Relaxed structures from a DFT study of SiMe3(NMe2) adsorbed on bare C54-TiSi2(001)

They can include metastable forms and reference structures, such as a clean host or a free molecule. Learned potentials proposed many of the starting structures, and made any amorphous part.

A slab (64 Si and 32 Ti atoms), relaxed in rev-vdW-DF2 with the first 48 atoms held:
96
Lattice="12.6175 0 0 -1.7729 12.5619 0 0 0 27.1512" pbc="T T F"
Si 4.99 0.255 5.028
Ti 2.255 0.785 5.028
Si 12.138 1.314 5.028
Si 9.5 1.826 5.028
Ti 6.765 2.355 5.028
Si 4.03 2.885 5.028
Si 1.392 3.396 5.028
Ti 11.275 3.926 5.028
Si 8.541 4.455 5.028
Si 5.902 4.967 5.028
Ti 3.168 5.496 5.028
Si 0.432 6.026 5.028
Si 10.412 6.536 5.028
Ti 7.678 7.066 5.028
Si 4.942 7.595 5.028
Si 2.305 8.107 5.028
Ti -0.43 8.636 5.028
Si 9.453 9.166 5.028
Si 6.814 9.677 5.028
Ti 4.08 10.207 5.028
Si 1.344 10.736 5.028
Si -1.293 11.247 5.028
Ti 8.59 11.777 5.028
Si 5.855 12.306 5.028
Ti 0 0 7.167
Si 9.883 0.53 7.167
Si 7.244 1.041 7.167
Ti 4.51 1.571 7.167
Si 1.775 2.1 7.167
Si 11.755 2.611 7.167
Ti 9.02 3.141 7.167
Si 6.285 3.67 7.167
Si 3.647 4.181 7.167
Ti 0.912 4.71 7.167
Si 10.795 5.24 7.167
Si 8.157 5.751 7.167
Ti 5.422 6.281 7.167
Si 2.688 6.811 7.167
Si 0.049 7.322 7.167
Ti 9.932 7.852 7.167
Si 7.197 8.381 7.167
Si 4.559 8.892 7.167
Ti 1.825 9.421 7.167
Si -0.91 9.951 7.167
Si 9.069 10.462 7.167
Ti 6.334 10.992 7.167
Si 3.6 11.521 7.167
Si 0.961 12.032 7.167
Ti 6.298 0.004 9.301
Si 3.549 0.576 9.318
Si 8.095 2.115 9.298
Si 5.438 2.56 9.322
Ti 2.701 3.138 9.303
Si -0.014 3.695 9.34
Si 9.963 4.158 9.305
Si 4.524 5.198 9.309
Si 1.869 5.709 9.338
Ti -0.866 6.268 9.284
Si 9.002 6.826 9.301
Si 6.351 7.339 9.332
Si 0.926 8.353 9.314
Si 10.89 8.811 9.342
Si 2.739 10.479 9.297
Si 10.038 11.445 9.283
Si 7.158 12.072 9.295
Si 0.904 1.062 9.351
Ti 10.831 1.556 9.373
Ti 7.221 4.72 9.357
Ti 3.64 7.837 9.388
Ti 8.136 9.439 9.425
Si 5.404 10.009 9.393
Ti 0.027 10.99 9.402
Si 8.724 12.007 11.192
Ti 8.399 0.832 11.446
Si 10.351 2.987 11.432
Si 7.81 3.335 11.426
Ti 5.067 3.845 11.426
Ti 9.487 5.47 11.41
Ti 1.46 7.035 11.442
Si 3.13 9.389 11.439
Ti 2.123 11.781 11.402
Si 5.68 1.161 11.501
Si 3.172 1.827 11.466
Ti 0.515 2.467 11.483
Si 2.316 4.395 11.512
Si -0.421 5.068 11.49
Si 6.721 6.157 11.474
Si 4.144 6.282 11.463
Si 11.37 7.473 11.523
Si 8.803 7.932 11.489
Ti 5.765 8.626 11.462
Si 0.594 9.49 11.45
Ti 10.468 10.106 11.473
Si -0.811 12.446 11.47
Si 4.888 11.362 11.589
Si 7.848 9.973 12.15

A slab (64 Si and 32 Ti atoms), relaxed in vdW-DF2 with the first 48 atoms held:
96
Lattice="12.8861 0 0 -1.8106 12.8293 0 0 0 27.729" pbc="T T F"
Si 5.096 0.261 5.135
Ti 2.303 0.802 5.135
Si 12.396 1.342 5.135
Si 9.702 1.865 5.135
Ti 6.909 2.405 5.135
Si 4.116 2.946 5.135
Si 1.421 3.468 5.135
Ti 11.515 4.009 5.135
Si 8.722 4.55 5.135
Si 6.028 5.072 5.135
Ti 3.235 5.613 5.135
Si 0.442 6.154 5.135
Si 10.634 6.676 5.135
Ti 7.841 7.217 5.135
Si 5.048 7.757 5.135
Si 2.354 8.28 5.135
Ti -0.44 8.82 5.135
Si 9.654 9.361 5.135
Si 6.959 9.883 5.135
Ti 4.166 10.424 5.135
Si 1.373 10.964 5.135
Si -1.321 11.486 5.135
Ti 8.773 12.027 5.135
Si 5.979 12.568 5.135
Ti 0 0 7.319
Si 10.093 0.541 7.319
Si 7.399 1.063 7.319
Ti 4.606 1.604 7.319
Si 1.813 2.144 7.319
Si 12.005 2.666 7.319
Ti 9.212 3.207 7.319
Si 6.419 3.749 7.319
Si 3.725 4.27 7.319
Ti 0.931 4.811 7.319
Si 11.025 5.352 7.319
Si 8.331 5.873 7.319
Ti 5.538 6.415 7.319
Si 2.745 6.956 7.319
Si 0.05 7.478 7.319
Ti 10.144 8.019 7.319
Si 7.35 8.559 7.319
Si 4.656 9.081 7.319
Ti 1.864 9.622 7.319
Si -0.929 10.163 7.319
Si 9.262 10.685 7.319
Ti 6.469 11.226 7.319
Si 3.677 11.766 7.319
Si 0.982 12.288 7.319
Si 8.195 2.16 9.447
Si 7.266 12.341 9.448
Si 3.621 0.553 9.488
Ti 10.999 1.617 9.516
Si 5.585 2.699 9.504
Ti 2.794 3.218 9.517
Si 10.251 4.241 9.5
Si 4.661 5.359 9.54
Si 1.893 5.833 9.473
Si 9.184 7.005 9.502
Si 6.534 7.442 9.528
Ti 3.709 8.005 9.539
Si 0.933 8.606 9.465
Si 11.088 9.044 9.49
Si 2.811 10.681 9.471
Ti -0.001 11.237 9.548
Si 10.188 11.764 9.483
Ti 4.61 12.808 9.545
Si 0.932 1.055 9.551
Si -0.01 3.665 9.597
Ti 7.425 4.806 9.63
Ti -0.851 6.366 9.562
Ti 8.3 9.631 9.594
Si 5.516 10.209 9.556
Si 8.718 12.212 11.418
Ti 1.423 7.246 11.518
Ti 8.407 0.816 11.554
Si 9.472 3.12 11.596
Ti 5.067 3.978 11.644
Ti 9.852 5.663 11.625
Si 11.638 7.909 11.647
Ti 5.881 8.778 11.643
Si 3.098 9.517 11.623
Ti 10.648 10.409 11.619
Ti 2.139 11.98 11.579
Si 3.785 1.737 11.686
Ti 1.181 2.466 11.687
Si 2.276 4.848 11.731
Si 4.199 6.481 11.708
Si 9.167 8.146 11.738
Si 0.565 9.735 11.67
Si -0.835 12.672 11.748
Si -0.35 4.708 11.786
Si 7.179 6.508 11.846
Si 4.907 11.283 11.849
Si 5.963 0.631 12.373
Si 7.574 4.304 12.542
Si 8.05 10.082 12.462

A slab (64 Si and 32 Ti atoms), relaxed in optB88-vdW with the first 48 atoms held:
96
Lattice="12.6778 0 0 -1.7814 12.6219 0 0 0 27.2808" pbc="T T F"
Si 5.014 0.257 5.052
Ti 2.265 0.789 5.052
Si 12.195 1.321 5.052
Si 9.545 1.835 5.052
Ti 6.797 2.366 5.052
Si 4.05 2.899 5.052
Si 1.398 3.412 5.052
Ti 11.329 3.945 5.052
Si 8.581 4.476 5.052
Si 5.93 4.99 5.052
Ti 3.183 5.522 5.052
Si 0.434 6.054 5.052
Si 10.462 6.568 5.052
Ti 7.714 7.1 5.052
Si 4.966 7.632 5.052
Si 2.316 8.146 5.052
Ti -0.433 8.677 5.052
Si 9.498 9.21 5.052
Si 6.847 9.723 5.052
Ti 4.099 10.256 5.052
Si 1.351 10.787 5.052
Si -1.299 11.3 5.052
Ti 8.631 11.833 5.052
Si 5.883 12.365 5.052
Ti 0 0 7.201
Si 9.93 0.532 7.201
Si 7.279 1.046 7.201
Ti 4.532 1.578 7.201
Si 1.783 2.11 7.201
Si 11.811 2.623 7.201
Ti 9.063 3.156 7.201
Si 6.315 3.688 7.201
Si 3.665 4.201 7.201
Ti 0.916 4.733 7.201
Si 10.847 5.265 7.201
Si 8.196 5.779 7.201
Ti 5.448 6.311 7.201
Si 2.701 6.843 7.201
Si 0.049 7.357 7.201
Ti 9.98 7.889 7.201
Si 7.231 8.421 7.201
Si 4.581 8.934 7.201
Ti 1.834 9.466 7.201
Si -0.914 9.999 7.201
Si 9.113 10.512 7.201
Ti 6.364 11.045 7.201
Si 3.617 11.576 7.201
Si 0.966 12.089 7.201
Ti 6.324 0.006 9.337
Si 8.136 2.123 9.338
Ti 2.715 3.15 9.332
Si 10.019 4.169 9.343
Si 4.556 5.221 9.349
Ti -0.864 6.295 9.318
Si 9.041 6.867 9.341
Si 2.742 10.533 9.336
Si 10.08 11.506 9.33
Si 7.188 12.13 9.329
Si 3.554 0.595 9.36
Si 0.906 1.072 9.398
Ti 10.886 1.562 9.407
Si 5.468 2.563 9.354
Si -0.006 3.715 9.387
Ti 7.26 4.746 9.414
Si 1.883 5.721 9.382
Si 6.38 7.382 9.374
Ti 3.658 7.877 9.434
Si 0.94 8.39 9.357
Si 10.945 8.844 9.381
Si 5.432 10.069 9.435
Ti 8.175 9.48 9.47
Ti 0.02 11.043 9.457
Si 8.72 12.015 11.238
Ti 5.144 3.86 11.449
Ti 9.524 5.489 11.433
Ti 2.093 11.844 11.426
Ti 8.424 0.823 11.478
Si 3.21 1.883 11.546
Ti 0.548 2.501 11.531
Si 10.421 3.006 11.479
Si 7.9 3.329 11.476
Si 6.723 6.23 11.525
Si 4.151 6.28 11.516
Ti 1.475 7.046 11.471
Si 8.894 7.957 11.55
Ti 5.783 8.689 11.499
Si 0.63 9.507 11.509
Si 3.15 9.47 11.492
Ti 10.535 10.155 11.503
Si -0.897 12.529 11.526
Si 5.683 1.138 11.571
Si 2.438 4.319 11.621
Si -0.447 5.113 11.555
Si 11.43 7.498 11.577
Si 4.857 11.458 11.681
Si 7.918 9.967 12.24
